Relaxed structures from a DFT study of Al(N(CH3)2)(CH3)2 adsorbed on Mo(111)

They can include metastable forms and reference structures, such as a clean host or a free molecule. Learned potentials proposed many of the starting structures, and made any amorphous part.

A slab (AlC4H12Mo84N), relaxed in rev-vdW-DF2 with the first 42 atoms held:
102
Lattice="11.7814 0 0 -5.8907 10.203 0 0 0 27.5" pbc="T T F"
Mo 9.257 0.486 6
Mo 1.683 1.943 6
Mo 5.891 3.401 6
Mo -1.683 4.859 6
Mo 2.525 6.316 6
Mo 6.732 7.774 6
Mo -0.841 9.231 6
Mo 6.732 0.972 6.909
Mo -0.841 2.429 6.909
Mo 3.366 3.887 6.909
Mo 7.574 5.344 6.909
Mo 0 6.802 6.909
Mo 4.208 8.26 6.909
Mo -3.366 9.717 6.909
Mo 0 0 7.818
Mo 4.208 1.458 7.818
Mo 8.415 2.915 7.818
Mo 0.842 4.373 7.818
Mo 5.049 5.83 7.818
Mo -2.525 7.288 7.818
Mo 1.683 8.745 7.818
Mo 9.257 0.486 8.727
Mo 1.683 1.943 8.727
Mo 5.891 3.401 8.727
Mo -1.683 4.859 8.727
Mo 2.525 6.316 8.727
Mo 6.732 7.774 8.727
Mo -0.841 9.231 8.727
Mo 6.732 0.972 9.636
Mo -0.841 2.429 9.636
Mo 3.366 3.887 9.636
Mo 7.574 5.344 9.636
Mo 0 6.802 9.636
Mo 4.208 8.26 9.636
Mo -3.366 9.717 9.636
Mo 0 0 10.545
Mo 4.208 1.458 10.545
Mo 8.415 2.915 10.545
Mo 0.842 4.373 10.545
Mo 5.049 5.83 10.545
Mo -2.525 7.288 10.545
Mo 1.683 8.745 10.545
Mo 9.259 0.483 11.468
Mo 1.685 1.936 11.465
Mo 5.886 3.403 11.468
Mo -1.685 4.859 11.457
Mo 2.53 6.32 11.464
Mo 6.729 7.776 11.469
Mo -0.837 9.234 11.468
Mo 6.732 0.966 12.4
Mo -0.843 2.424 12.396
Mo 3.366 3.883 12.394
Mo 7.573 5.34 12.395
Mo 0 6.797 12.396
Mo 4.205 8.256 12.405
Mo -3.37 9.711 12.401
Mo 8.409 2.913 13.248
Mo 0.844 4.371 13.238
Mo -0.003 0.009 13.291
Mo 4.203 1.454 13.294
Mo 5.055 5.825 13.293
Mo -2.531 7.287 13.251
Mo 1.669 8.74 13.291
Mo -1.684 4.852 14.207
Mo 9.228 0.498 14.286
Mo 1.679 1.982 14.292
Mo 5.914 3.377 14.284
Mo 2.52 6.287 14.287
Mo 6.745 7.785 14.284
Mo -0.883 9.204 14.285
Mo 6.724 0.964 15.027
Mo -0.856 2.439 15.029
Mo 3.366 3.885 15.028
Mo 7.577 5.339 15.029
Mo -0.013 6.785 15.025
Mo 4.2 8.26 15.016
Mo -3.376 9.712 15.027
Mo 11.763 0.011 15.73
Mo 4.197 1.447 15.736
Mo 5.049 5.826 15.733
Mo 1.661 8.733 15.73
Mo 0.866 4.366 15.83
Mo 8.405 2.923 15.855
Mo -2.547 7.265 15.851
Al -1.752 4.861 16.927
N -0.059 4.538 17.857
C 8.731 3.427 18.033
C -2.431 6.669 18.032
H -0.361 2.447 18.083
H 7.631 3.572 18.093
H 0.443 6.59 18.078
H -3.501 6.969 18.074
H 8.963 2.348 18.166
H -1.795 7.565 18.188
C 0.125 3.283 18.61
C 0.574 5.636 18.612
H 1.196 3.035 18.719
H 1.659 5.464 18.733
H 9.141 3.917 18.932
H -2.273 6.045 18.927
H -0.309 3.37 19.626
H 0.129 5.723 19.623

A slab (AlC4H12Mo84N), relaxed in rev-vdW-DF2 with the first 42 atoms held:
102
Lattice="11.7814 0 0 -5.8907 10.203 0 0 0 27.5" pbc="T T F"
Mo 9.257 0.486 6
Mo 1.683 1.943 6
Mo 5.891 3.401 6
Mo -1.683 4.859 6
Mo 2.525 6.316 6
Mo 6.732 7.774 6
Mo -0.841 9.231 6
Mo 6.732 0.972 6.909
Mo -0.841 2.429 6.909
Mo 3.366 3.887 6.909
Mo 7.574 5.344 6.909
Mo 0 6.802 6.909
Mo 4.208 8.26 6.909
Mo -3.366 9.717 6.909
Mo 0 0 7.818
Mo 4.208 1.458 7.818
Mo 8.415 2.915 7.818
Mo 0.842 4.373 7.818
Mo 5.049 5.83 7.818
Mo -2.525 7.288 7.818
Mo 1.683 8.745 7.818
Mo 9.257 0.486 8.727
Mo 1.683 1.943 8.727
Mo 5.891 3.401 8.727
Mo -1.683 4.859 8.727
Mo 2.525 6.316 8.727
Mo 6.732 7.774 8.727
Mo -0.841 9.231 8.727
Mo 6.732 0.972 9.636
Mo -0.841 2.429 9.636
Mo 3.366 3.887 9.636
Mo 7.574 5.344 9.636
Mo 0 6.802 9.636
Mo 4.208 8.26 9.636
Mo -3.366 9.717 9.636
Mo 0 0 10.545
Mo 4.208 1.458 10.545
Mo 8.415 2.915 10.545
Mo 0.842 4.373 10.545
Mo 5.049 5.83 10.545
Mo -2.525 7.288 10.545
Mo 1.683 8.745 10.545
Mo 9.256 0.486 11.477
Mo 1.678 1.938 11.462
Mo 5.901 3.394 11.456
Mo -1.689 4.86 11.471
Mo 2.517 6.324 11.457
Mo 6.741 7.784 11.467
Mo -0.84 9.225 11.472
Mo 3.366 3.883 12.307
Mo 6.724 0.965 12.406
Mo -0.842 2.43 12.405
Mo 7.568 5.346 12.402
Mo -0.004 6.791 12.405
Mo 4.21 8.25 12.402
Mo -3.361 9.715 12.407
Mo 5.043 5.825 13.218
Mo 4.201 1.464 13.255
Mo 8.414 2.915 13.299
Mo 0.846 4.37 13.259
Mo -2.529 7.287 13.308
Mo 1.677 8.745 13.302
Mo 5.882 10.198 13.299
Mo 1.671 1.933 14.235
Mo 5.893 3.405 14.237
Mo 2.518 6.32 14.237
Mo 9.247 0.481 14.314
Mo -1.663 4.853 14.293
Mo 6.701 7.739 14.296
Mo -0.86 9.252 14.294
Mo 3.367 3.887 14.902
Mo 6.677 0.989 15.042
Mo -0.809 2.454 15.041
Mo 7.519 5.345 15.037
Mo 0.013 6.77 15.041
Mo 4.213 8.19 15.039
Mo -3.362 9.745 15.035
Mo 8.419 2.908 15.731
Mo -2.536 7.285 15.738
Mo 1.666 8.752 15.733
Mo 5.874 10.187 15.732
Mo 4.173 1.517 15.855
Mo 0.89 4.352 15.854
Mo 5.001 5.785 15.873
Al 3.286 3.815 17.471
N 4.507 5.231 18.013
H 3.258 1.113 18.066
H 4.98 1.673 18.123
H 0.627 3.399 18.103
H 0.908 5.188 18.082
C 3.919 1.994 18.232
H 6.19 3.947 18.201
C 1.394 4.195 18.229
H 2.986 6.701 18.215
C 5.723 4.792 18.728
C 3.894 6.366 18.735
H 6.465 5.608 18.784
H 4.59 7.222 18.789
H 3.815 2.209 19.312
H 1.634 4.179 19.308
H 5.48 4.48 19.763
H 3.629 6.075 19.771
